Relaxed surfaces of La2NiP (Cmcm)

Miller indices refer to the conventional cell with roughly a = 4.2 Å, b = 24.0 Å, c = 4.2 Å. A slab's termination, or an adsorbate's site, needn't be the most stable one. Unless it was free, the lattice is the bulk crystal's, which may come from another functional.

A (111) slab (16 La, 8 Ni and 8 P atoms), relaxed in r2SCAN:
32
Lattice="5.932 0 0 1.4559 12.1194 0 0 0 25.8054" pbc="T T F"
La 3.638 1.691 8.332
P 3.686 4.619 8.283
La 0.722 4.687 8.402
Ni 0.632 0.853 8.539
P 6.681 7.629 8.56
La 3.716 7.56 8.654
La 6.723 10.533 9.284
Ni 3.727 11.503 9.507
Ni 3.788 0.624 10.922
La 0.734 1.465 11.075
P 0.762 4.403 11.261
La 3.727 4.397 11.297
P 3.74 7.342 11.521
La 6.709 7.304 11.565
La 3.762 10.254 11.99
Ni 6.708 11.17 12.096
Ni 0.789 0.224 13.71
La 3.734 1.14 13.816
La 0.788 4.09 14.241
P 3.756 4.052 14.284
La 3.769 6.997 14.509
P 6.734 6.991 14.544
La 6.762 9.928 14.731
Ni 3.709 10.77 14.883
Ni 5.225 12.01 16.299
La 0.774 0.861 16.522
P 0.815 3.765 17.245
La 3.781 3.834 17.151
Ni 6.864 10.54 17.266
La 0.842 6.707 17.404
P 3.81 6.775 17.522
La 3.858 9.703 17.473

A (010) slab (4 La, 2 Ni and 2 P atoms), relaxed in r2SCAN with the first 4 atoms held:
8
Lattice="4.1561 0 0 0 4.2327 0 0 0 24.7302" pbc="T T F"
Ni 2.078 1.058 9.929
La 0 3.175 10.927
La 2.078 1.058 13.932
P 0 3.175 13.865
La 0 1.058 7.928
Ni 2.078 3.175 8.815
La 0 3.175 16.847
P 2.078 1.058 16.864

A (131) slab (16 La, 8 Ni and 8 P atoms), relaxed in r2SCAN with the first 12 atoms held:
32
Lattice="5.932 0 0 -1.5642 12.8245 0 0 0 26.4058" pbc="T T F"
La 3.613 11.625 11.261
Ni 0.647 12.561 11.607
La 0.701 5.047 11.99
P 3.667 4.984 11.967
P 0.701 7.84 13.023
La 3.667 7.777 13
Ni 3.721 0.263 13.383
La 0.755 1.2 13.729
La 0.701 10.596 14.042
Ni 3.667 11.532 14.388
P 0.755 3.956 14.748
La 3.721 4.018 14.771
La 0.459 3.203 8.358
Ni 3.185 2.28 8.515
La 0.539 12.725 8.798
Ni 5.027 0.888 9.129
P 0.614 5.997 9.106
La 3.583 6.033 9.281
P 3.615 8.835 10.155
La 0.653 8.7 10.275
Ni 0.785 1.441 10.692
La 3.656 2.227 11.163
La 0.772 6.773 15.871
P 3.737 6.873 15.919
Ni -0.723 12.295 16.037
La 3.735 0.297 16.347
La 3.807 9.757 16.604
Ni 0.894 10.615 16.625
La 0.774 2.946 17.495
P 3.741 2.929 17.6
La 3.734 5.602 18.536
P 0.767 5.562 18.557

A (151) slab (20 La, 10 Ni and 10 P atoms), relaxed in r2SCAN:
40
Lattice="5.932 0 0 1.3476 14.1296 0 0 0 27.3356" pbc="T T F"
La 3.447 12.801 7.845
P 6.417 12.779 7.809
La 4.968 5.112 8.888
Ni 6.001 7.46 9.111
La 3.241 8.356 9.073
P 2.106 1.154 9.251
La 5.072 1.028 9.353
Ni 1.967 6.016 9.456
P 3.426 11.077 10.183
La 6.39 11.142 10.27
La 2.09 3.567 10.998
Ni 3.666 6.32 11.096
Ni 5.046 4.264 11.484
La 6.462 7.019 11.726
La 3.466 13.628 11.81
P 6.43 13.722 11.835
La 3.508 9.688 12.921
P 6.478 9.706 12.935
La 5.103 2.147 13.42
Ni 0.551 4.744 13.453
Ni 2.144 3.036 13.882
La 3.524 5.633 13.916
P 3.497 12.203 14.401
La 6.467 12.221 14.414
P 3.545 8.188 15.501
La 6.509 8.281 15.526
La 2.166 0.761 15.61
Ni 3.581 3.516 15.852
Ni 4.962 1.46 16.239
La 0.605 4.213 16.338
La 3.585 10.767 17.066
P 6.548 10.832 17.152
Ni 0.728 1.764 17.88
La 3.555 6.752 17.983
P 6.521 6.626 18.084
Ni 2.626 0.32 18.224
La 6.734 13.554 18.262
La 3.659 2.667 18.448
P 3.558 9.13 19.527
La 6.528 9.109 19.49

A (171) slab (20 La, 10 Ni and 10 P atoms), relaxed in r2SCAN with the first 16 atoms held:
40
Lattice="5.932 0 0 -1.6725 15.8874 0 0 0 27.1916" pbc="T T F"
La 3.613 11.321 12.31
La 3.667 7.108 12.592
P 0.701 7.159 12.636
Ni -0.863 13.886 12.565
P 0.755 2.916 12.892
La 3.721 2.967 12.936
Ni 0.647 12.077 12.963
La 2.103 14.642 13.218
La 0.701 9.383 14.556
La 0.755 5.171 14.838
Ni 2.157 11.949 14.811
P 3.721 5.222 14.881
P 3.775 0.979 15.137
La 0.809 1.03 15.181
Ni 3.667 10.139 15.208
La -0.809 12.705 15.463
La 3.391 14.784 8.253
P 0.702 6.912 8.463
La 3.666 6.895 8.511
Ni 0.331 1.17 8.605
Ni 0.444 15.469 8.843
La 3.512 2.175 9.015
La 0.537 13.164 10.21
P 3.676 9.131 10.314
La 0.704 8.962 10.389
P 3.655 4.803 10.5
La 0.688 4.89 10.623
Ni 3.695 0.016 10.657
Ni 3.453 13.876 10.8
La 0.7 0.564 11.198
La 3.91 7.574 16.689
Ni -0.634 9.955 16.91
Ni 1.232 8.503 17.034
La 3.748 3.167 17.102
P 0.779 3.222 17.178
La 2.091 15.007 17.381
La 2.355 10.813 17.49
P -0.88 14.87 17.453
La 0.787 1.258 19.236
P 3.756 1.192 19.274

A (130) slab (12 La, 6 Ni and 6 P atoms), relaxed in r2SCAN:
24
Lattice="4.2327 0 0 0 13.5479 0 0 0 26.2044" pbc="T T F"
La 3.175 6.976 7.946
La 1.058 2.898 8.623
P 3.175 9.435 9.082
P 1.058 5.807 9.472
Ni 1.058 0.464 9.717
Ni 3.175 1.731 10.007
La 3.175 12.118 10.415
La 1.058 8.544 10.906
La 3.175 4.908 11.522
La 1.058 1.362 12.186
Ni 1.058 12.121 12.732
P 3.175 7.577 12.792
P 1.058 4.058 13.412
Ni 3.175 13.063 13.472
La 3.175 10.273 14.018
La 1.058 6.728 14.683
La 3.175 3.091 15.299
La 1.058 13.066 15.79
Ni 1.058 9.905 16.197
Ni 3.175 11.172 16.487
P 3.175 5.829 16.732
P 1.058 2.2 17.123
La 3.175 8.738 17.581
La 1.058 4.66 18.258

A (150) slab (16 La, 8 Ni and 8 P atoms), relaxed in r2SCAN with the first 11 atoms held:
32
Lattice="4.2327 0 0 0 15.8946 0 0 0 28.9428" pbc="T T F"
La 3.175 6.975 12.079
P 1.058 14.266 12.886
P 3.175 2.034 13.304
La 1.058 9.326 14.11
Ni 1.058 6.372 14.304
La 3.175 12.959 14.502
La 1.058 0.625 14.832
Ni 3.175 7.212 15.03
La 3.175 4.258 15.224
P 1.058 11.55 16.031
P 3.175 15.212 16.449
La 1.058 14.181 8.16
La 3.175 2.589 8.416
Ni 1.058 11.432 8.604
La 3.175 9.58 9.12
Ni 3.175 12.681 9.164
P 1.058 1.066 9.576
P 3.175 4.734 10.101
Ni 1.058 9.099 11.174
La 1.058 11.929 11.183
La 3.175 15.625 11.35
La 1.058 3.402 11.683
Ni 3.175 9.879 12.015
Ni 1.058 3.375 17.157
La 1.058 6.538 17.372
La 3.175 10.086 17.57
Ni 3.175 4.522 17.815
La 1.058 13.725 17.948
La 3.175 1.822 18.086
P 1.058 8.817 19.173
P 3.175 12.337 19.666
La 1.058 10.901 20.855

A (150) slab (24 La, 12 Ni and 12 P atoms), relaxed in r2SCAN with the first 11 atoms held:
48
Lattice="4.2327 0 0 0 15.8946 0 0 0 35.2331" pbc="T T F"
La 3.175 4.258 15.224
P 1.058 11.55 16.031
P 3.175 15.212 16.449
La 1.058 6.609 17.255
Ni 1.058 3.655 17.45
La 3.175 10.242 17.647
La 1.058 13.803 17.978
Ni 3.175 4.495 18.175
La 3.175 1.541 18.369
P 1.058 8.833 19.176
P 3.175 12.495 19.594
La 1.058 14.13 8.193
La 3.175 2.473 8.331
Ni 1.058 11.413 8.719
La 3.175 9.565 9.169
Ni 3.175 12.649 9.256
P 1.058 0.998 9.554
P 3.175 4.65 9.977
Ni 1.058 9.047 11.208
La 1.058 11.925 11.289
La 3.175 15.619 11.351
La 1.058 3.362 11.591
La 3.175 6.824 11.975
Ni 3.175 9.785 12.048
P 1.058 14.348 12.96
P 3.175 2.059 13.254
Ni 1.058 6.29 14.225
La 1.058 9.221 14.162
La 3.175 12.996 14.541
La 1.058 0.685 14.832
Ni 3.175 7.139 14.999
La 1.058 3.974 20.381
Ni 1.058 1.119 20.554
La 3.175 7.602 20.871
La 1.058 11.137 21.19
La 3.175 14.84 21.339
Ni 3.175 1.92 21.398
P 1.058 6.163 22.387
P 3.175 9.853 22.927
Ni 1.058 13.936 23.325
La 1.058 1.188 23.604
La 3.175 4.665 23.9
Ni 3.175 15.094 23.932
La 1.058 8.311 24.345
La 3.175 12.457 24.36
P 1.058 3.4 25.5
P 3.175 6.899 26.028
La 1.058 5.454 27.209

A (140) slab (24 La, 12 Ni and 12 P atoms), relaxed in r2SCAN with the first 18 atoms held:
48
Lattice="4.2327 0 0 0 29.242 0 0 0 27.5523" pbc="T T F"
Ni 1.058 14.164 11.751
Ni 3.175 15.078 12.382
La 1.058 1.278 12.95
La 3.175 4.932 12.949
La 1.058 8.508 12.894
La 3.175 12.161 12.893
P 1.058 19.498 12.911
P 3.175 23.184 12.932
Ni 1.058 27.604 13.461
Ni 3.175 28.517 14.092
P 1.058 3.695 14.62
P 3.175 7.382 14.642
La 1.058 21.948 14.604
La 3.175 25.601 14.602
La 1.058 14.718 14.659
La 3.175 18.371 14.658
Ni 1.058 11.802 15.17
Ni 3.175 12.715 15.801
La 3.175 23.155 7.985
La 1.058 18.91 8.186
Ni 1.058 16.22 8.905
Ni 3.175 17.504 9.343
P 1.058 21.785 9.323
P 3.175 25.435 9.449
La 3.175 14.425 9.613
La 3.175 7.437 9.707
La 1.058 3.302 9.785
Ni 1.058 0.663 10.42
Ni 3.175 1.898 10.923
P 1.058 6.053 11.047
La 3.175 27.913 11.054
P 3.175 9.708 11.185
La 3.175 20.679 11.234
La 1.058 24.325 11.164
La 1.058 17.007 11.425
La 3.175 10.14 16.063
La 3.175 2.406 16.297
La 1.058 6.068 16.287
P 1.058 17.176 16.313
P 3.175 20.796 16.51
La 1.058 28.1 16.481
Ni 1.058 24.914 16.642
Ni 3.175 26.142 17.152
La 1.058 19.406 17.845
La 3.175 23.525 17.791
P 1.058 1.311 18.03
P 3.175 4.865 18.146
La 1.058 3.564 19.475
